Relaxed surfaces of BaSrTh2Cs2Rb2O8 (C2/m)

Miller indices refer to the conventional cell with roughly a = 13.2 Å, b = 7.5 Å, c = 7.1 Å, beta = 108.7°. A slab's termination, or an adsorbate's site, needn't be the most stable one. Unless it was free, the lattice is the bulk crystal's, which may come from another functional.

A (221) slab (4 Ba, 8 Cs, 32 O, 8 Rb, 4 Sr and 8 Th atoms), relaxed in r2SCAN:
64
Lattice="7.6094 0 0 -0.0577 15.9104 0 0 0 25.3441" pbc="T T F"
Cs 3.717 0.523 8.174
Cs 3.68 8.34 8.22
O 1.601 5.859 8.441
Rb 7.526 0.406 8.463
Rb 7.471 8.404 8.494
Ba 3.662 12.421 8.511
O 1.47 13.893 8.486
O 5.775 2.896 8.615
Th 7.496 4.424 8.634
O 5.806 5.911 8.628
O 5.829 13.918 8.594
Sr 3.686 4.454 8.719
O 5.79 10.803 8.724
Th 7.452 12.378 8.686
O 1.6 10.7 8.931
O 1.69 2.75 8.957
O 0.037 4.25 10.88
O -0.031 12.177 10.939
O 3.418 4.174 11.118
O 3.472 12.069 11.057
Th 1.768 2.583 11.302
Ba 5.559 2.569 11.287
Rb 1.749 6.607 11.282
Cs 5.548 6.648 11.349
Th 1.771 10.536 11.253
Sr 5.527 10.549 11.252
Rb 1.703 14.577 11.319
Cs 5.478 14.572 11.349
O 0.034 9.063 11.389
O 0.103 1.053 11.521
O 3.5 8.942 11.595
O 3.451 0.975 11.667
O 1.874 2.469 13.749
O 1.923 10.437 13.677
O 5.271 10.358 13.823
O 5.34 2.348 13.955
Cs 7.435 4.763 13.996
Th 3.606 8.829 14.042
Rb 3.613 12.745 14.025
Cs 7.448 12.75 13.995
Th 3.603 0.876 14.091
Sr 7.457 0.862 14.092
Rb 3.625 4.805 14.062
Ba 7.424 8.842 14.057
O 1.956 7.238 14.226
O 1.845 15.253 14.288
O 5.347 15.145 14.406
O 5.337 7.162 14.464
O 3.773 0.711 16.413
O 3.684 8.662 16.387
O 7.193 0.608 16.62
Sr 1.688 6.957 16.625
O 7.178 5.501 16.716
Th 5.488 6.987 16.71
O 7.208 8.516 16.729
O 7.097 13.404 16.75
Th 5.474 14.943 16.658
Rb 5.512 3.007 16.85
Ba 1.654 14.901 16.834
O 3.773 5.553 16.904
Rb 5.457 11.005 16.881
O 3.846 13.428 16.858
Cs 1.694 3.072 17.124
Cs 1.657 10.889 17.17

A (001) slab (2 Ba, 4 Cs, 16 O, 4 Rb, 2 Sr and 4 Th atoms), relaxed in r2SCAN:
32
Lattice="7.5386 0 0 -3.7693 6.6102 0 0 0 29.7367" pbc="T T F"
Cs 5.426 0.969 8.486
Rb 3.526 4.18 8.55
O 5.451 3.392 10.243
O 3.611 6.242 10.276
O 0.113 6.41 10.436
O 2.012 3.484 10.531
Ba 0.011 2.113 11.343
Th -1.884 5.416 11.411
Sr 3.753 2.088 11.661
Th 1.873 5.414 11.684
O 1.886 0.696 12.641
O -0.116 4.484 12.675
O 3.881 4.509 12.748
O 5.627 0.775 12.844
Cs 5.671 3.162 14.788
Rb -3.674 6.514 14.839
Cs 1.868 3.187 14.949
Rb -0.096 6.445 14.897
O 1.911 5.573 16.893
O 3.658 1.839 16.989
O 0.116 1.865 17.061
O -1.886 5.652 17.096
Th 5.666 0.935 18.052
Sr 3.786 4.261 18.076
Th 1.884 0.933 18.326
Ba -0.011 4.236 18.394
O 5.527 2.865 19.206
O 3.656 6.548 19.3
O 3.928 0.106 19.461
O 2.088 2.957 19.493
Rb 4.013 2.169 21.187
Cs 2.112 5.379 21.251

A (111) slab (6 Ba, 12 Cs, 48 O, 12 Rb, 6 Sr and 12 Th atoms), relaxed in r2SCAN with the first 36 atoms held:
96
Lattice="7.6094 0 0 3.8174 20.2301 0 0 0 29.3669" pbc="T T F"
Rb 1.763 4.095 12.514
Cs 5.553 4.113 12.529
Cs 3.657 14.228 12.529
Rb 7.477 14.21 12.514
O 7.631 6.459 13.312
O 5.735 16.574 13.312
O 3.499 6.273 13.492
O 9.212 16.388 13.492
Th 1.739 7.934 13.616
Sr 5.544 7.934 13.616
Sr 3.648 18.049 13.616
Th 7.452 18.049 13.616
O 7.588 9.595 13.74
O 5.692 19.711 13.74
O 3.456 9.409 13.92
O 9.17 19.524 13.92
Cs 7.43 1.64 14.703
Rb 3.611 1.658 14.719
Cs 5.534 11.755 14.703
Rb 9.324 11.773 14.719
O 1.951 3.918 15.546
O 7.664 14.033 15.546
O 5.315 3.795 15.677
O 3.419 13.91 15.677
Th 3.606 5.475 15.778
Ba 7.411 5.475 15.778
Ba 5.515 15.59 15.778
Th 9.319 15.59 15.778
O 1.897 7.155 15.88
O 7.61 17.27 15.88
O 5.261 7.031 16.01
O 3.365 17.147 16.01
Rb 3.602 9.291 16.837
Rb 9.315 19.406 16.837
Cs 7.391 9.31 16.853
Cs 5.495 19.425 16.853
Cs 1.853 9.705 7.914
Rb 3.746 19.574 8.196
O 5.938 1.351 8.966
O 3.755 11.511 8.97
O 1.619 1.135 9.255
O 7.49 11.273 9.253
Sr 3.73 2.653 9.37
Th 5.598 12.847 9.362
Th 7.555 2.839 9.456
O 1.71 4.233 9.595
Sr 9.391 12.967 9.558
O 7.272 14.339 9.613
O 3.958 14.348 9.746
O 5.797 4.232 9.751
Cs 3.697 6.475 10.092
Cs 9.301 16.695 10.165
Rb 7.442 6.63 10.402
Rb 5.589 16.643 10.393
O 3.933 18.928 11.076
O 9.181 8.7 11.297
O 5.832 8.821 11.285
Th 1.796 0.229 11.424
Ba 5.573 0.227 11.398
Ba 3.685 10.304 11.38
Th 7.486 10.355 11.439
O 7.307 18.791 11.378
O 5.739 12.075 11.483
O 3.45 1.791 11.63
O 7.684 1.967 11.576
O 9.134 11.949 11.748
O 3.759 1.515 17.681
O 5.317 11.507 17.747
O 7.266 1.387 17.842
O 9.44 11.69 17.81
Sr 1.678 3.062 17.966
Th 5.461 3.058 17.974
Th 3.536 13.194 17.99
Sr 7.402 13.167 17.978
O 9.412 14.847 18.036
O 3.705 4.694 18.125
O 7.182 4.512 18.193
O 5.294 14.649 18.38
Rb 3.585 17.032 19.049
Rb 5.488 6.8 19.05
Cs 1.625 6.861 19.23
Cs 7.501 16.863 19.19
O 3.768 9.12 19.737
O 7.123 9.136 19.653
O 5.16 19.278 19.669
O 9.629 19.275 19.738
Th 5.435 10.602 19.862
Ba 3.577 0.364 19.978
Th 7.387 0.622 19.982
O 5.529 2.173 20.138
O 3.792 12.296 20.137
Ba 9.235 10.727 20.2
O 1.563 2.025 20.293
O 7.024 12.143 20.299
Rb 5.472 14.105 21.154
Cs 3.443 3.834 21.321

A (110) slab (2 Ba, 4 Cs, 16 O, 4 Rb, 2 Sr and 4 Th atoms), relaxed in r2SCAN with the first 11 atoms held:
32
Lattice="7.0056 0 0 -1.9967 7.3427 0 0 0 29.3193" pbc="T T F"
O 4.275 6.915 12.342
Sr 0 1.935 13.051
Th -0.998 5.606 13.051
O 0.734 4.298 13.761
O 1.846 0.318 14.019
Cs 3.503 2.897 14.66
Rb 2.524 6.589 14.66
O 5.147 5.536 15.29
O 6.272 1.443 15.469
Th 0.998 0.198 16.286
Ba 0 3.87 16.286
Rb 2.832 2.814 8.136
O 4.304 4.79 9.12
O 5.059 1.771 9.196
Ba 4.771 7.245 9.78
Th 5.979 3.624 9.959
O 0.804 2.35 10.492
O -0.228 5.678 10.857
Cs 3.37 0.871 11.344
Rb 2.45 4.629 11.381
O 5.192 3.51 12.114
O 0.707 6.279 17.116
O 1.894 2.205 17.354
Rb 4.544 1.141 18.094
Cs 3.604 4.794 18.07
O 0.165 0.094 18.497
O -0.722 3.342 18.828
Sr -0.054 5.771 19.364
Th 1.089 2.155 19.488
O 1.755 4.22 20.147
O 2.508 0.624 20.361
Cs 2.624 6.586 21.601

A (001) slab (2 Ba, 4 Cs, 16 O, 4 Rb, 2 Sr and 4 Th atoms), relaxed in r2SCAN:
32
Lattice="7.5386 0 0 -3.7693 6.6102 0 0 0 29.7845" pbc="T T F"
Cs 5.755 1.024 8.527
Rb 0.282 4.136 8.589
O -1.785 3.381 10.255
O 0.169 6.285 10.284
O 1.885 3.471 10.543
O 3.667 6.366 10.464
Sr 3.768 2.112 11.439
Th -1.877 5.411 11.405
Th 1.911 5.405 11.686
Ba 0.027 2.084 11.758
O 2.023 0.688 12.643
O 3.907 4.428 12.701
O -0.097 4.566 12.757
O 5.548 0.76 12.86
Cs 5.616 3.166 14.803
Rb -0.096 6.531 14.815
Cs 1.922 3.182 14.981
Rb 3.865 6.427 14.969
O 1.99 5.588 16.925
O 0.097 1.782 17.028
O 3.632 1.921 17.083
O -2.023 5.66 17.141
Ba -0.027 4.265 18.026
Th 5.627 0.944 18.098
Sr 3.771 4.237 18.346
Th 1.877 0.937 18.379
O 5.653 2.877 19.241
O 0.103 6.593 19.321
O 7.369 0.063 19.501
O 1.785 2.967 19.53
Rb -0.282 2.212 21.196
Cs 1.783 5.324 21.258

A (001) slab (3 Ba, 6 Cs, 24 O, 6 Rb, 3 Sr and 6 Th atoms), relaxed in r2SCAN with the first 20 atoms held:
48
Lattice="7.5386 0 0 -3.7693 6.6102 0 0 0 36.4151" pbc="T T F"
Rb 0 6.491 14.844
Cs 1.895 3.174 14.868
Cs 5.643 3.174 14.868
Rb 3.769 6.468 14.892
O 0 1.82 17.022
O 3.769 1.878 17.017
O -1.948 5.596 17.006
O 1.948 5.596 17.006
Th 1.885 0.927 18.208
Th 5.654 0.927 18.208
Ba 0 4.232 18.208
Sr 3.769 4.232 18.208
O 3.769 0.034 19.393
O 1.948 2.868 19.409
O 5.591 2.868 19.409
O 3.769 6.586 19.398
Rb 3.769 1.997 21.523
Cs -1.895 5.29 21.547
Cs 1.895 5.29 21.547
Rb 0 1.974 21.571
Cs 5.452 1 8.485
Rb 3.573 4.205 8.539
O 5.473 3.408 10.256
O 3.643 6.256 10.272
O 0.105 6.415 10.426
O 2.025 3.487 10.498
Ba 0.023 2.119 11.364
Th -1.873 5.424 11.437
Sr 3.767 2.097 11.64
Th 1.885 5.419 11.648
O 1.908 0.71 12.671
O -0.081 4.497 12.685
O 3.865 4.507 12.738
O 5.631 0.775 12.808
O 5.677 1.079 23.607
O 1.862 1.144 23.745
O 0.081 3.968 23.73
O 3.674 3.957 23.677
Th 5.654 3.045 24.767
Sr 3.772 6.367 24.775
Th 1.873 3.04 24.978
Ba -0.023 6.345 25.051
O -2.025 4.978 25.917
O -0.105 2.049 25.989
O 3.896 2.208 26.143
O 2.065 5.057 26.159
Cs 5.856 0.854 27.93
Rb 3.966 4.26 27.876

A (221) slab (6 Ba, 12 Cs, 48 O, 12 Rb, 6 Sr and 12 Th atoms), relaxed in r2SCAN with the first 32 atoms held:
96
Lattice="7.6094 0 0 -0.0577 15.9104 0 0 0 30.8418" pbc="T T F"
O 1.875 2.471 13.714
O 1.897 10.438 13.688
O 5.261 10.355 13.846
O 5.352 2.34 13.938
Th 3.635 0.839 14.046
Sr 7.44 0.839 14.046
Th 3.606 8.794 14.046
Ba 7.411 8.794 14.046
Rb 3.602 12.754 14.029
Cs 7.391 12.776 14.039
Rb 3.611 4.833 14.064
Cs 7.43 4.811 14.054
O 1.951 7.233 14.246
O 1.86 15.247 14.155
O 5.315 7.149 14.405
O 5.337 15.116 14.379
O 3.793 0.704 16.436
O 3.713 8.647 16.463
O 7.157 0.62 16.595
O 7.191 8.516 16.687
Cs 1.678 3.042 16.788
Rb 5.498 3.02 16.778
Sr 1.669 7.015 16.795
Th 5.473 7.015 16.795
Cs 1.659 10.987 16.803
Rb 5.449 11.009 16.813
Ba 1.64 14.97 16.795
Th 5.444 14.97 16.795
O 3.756 5.513 16.904
O 3.789 13.409 16.995
O 7.233 5.382 17.127
O 7.154 13.325 17.154
Cs 3.722 0.529 8.173
Cs 3.675 8.347 8.212
O 1.6 5.868 8.439
Rb 7.527 0.408 8.455
Rb 7.469 8.412 8.502
Ba 3.658 12.416 8.521
O 1.467 13.885 8.485
O 5.779 2.905 8.608
Th 7.497 4.433 8.637
O 5.805 5.915 8.612
O 5.827 13.912 8.585
Sr 3.684 4.46 8.706
O 5.787 10.801 8.744
Th 7.449 12.377 8.708
O 1.684 2.766 8.946
O 1.594 10.706 8.948
O 0.041 4.266 10.901
O -0.037 12.184 10.979
O 3.418 4.182 11.104
O 3.472 12.067 11.075
Th 1.77 2.588 11.297
Ba 5.562 2.588 11.276
Rb 1.756 6.609 11.272
Cs 5.547 6.65 11.333
Th 1.766 10.537 11.276
Sr 5.522 10.544 11.27
Rb 1.708 14.584 11.297
Cs 5.471 14.573 11.329
O 0.032 9.061 11.382
O 0.099 1.06 11.492
O 3.468 0.98 11.646
O 3.497 8.936 11.623
O 5.64 6.873 19.196
O 5.553 14.827 19.219
O 1.4 6.793 19.349
Cs 3.561 1.203 19.509
Th 7.338 5.265 19.545
Cs 3.579 9.191 19.512
Rb 7.342 9.179 19.545
O 1.409 14.702 19.46
Rb 7.352 1.244 19.569
Ba 3.546 5.265 19.565
Sr 3.528 13.22 19.572
Th 7.285 13.226 19.566
O 5.69 3.671 19.738
O 5.579 11.697 19.767
O 1.458 3.587 19.941
O 1.478 11.58 19.862
O 7.424 5.087 21.896
O 7.456 13.057 21.894
Sr 5.424 3.393 22.135
Th 1.601 11.386 22.134
O 3.263 12.962 22.098
O 3.303 1.938 22.23
Th 1.611 3.42 22.204
O 3.33 4.948 22.234
O 3.223 9.851 22.256
Ba 5.392 11.348 22.321
Rb 1.581 15.351 22.34
O 7.508 1.985 22.403
Rb 1.581 7.445 22.387
O -0.026 9.878 22.357
Cs 5.376 15.417 22.63
Cs 5.386 7.324 22.669
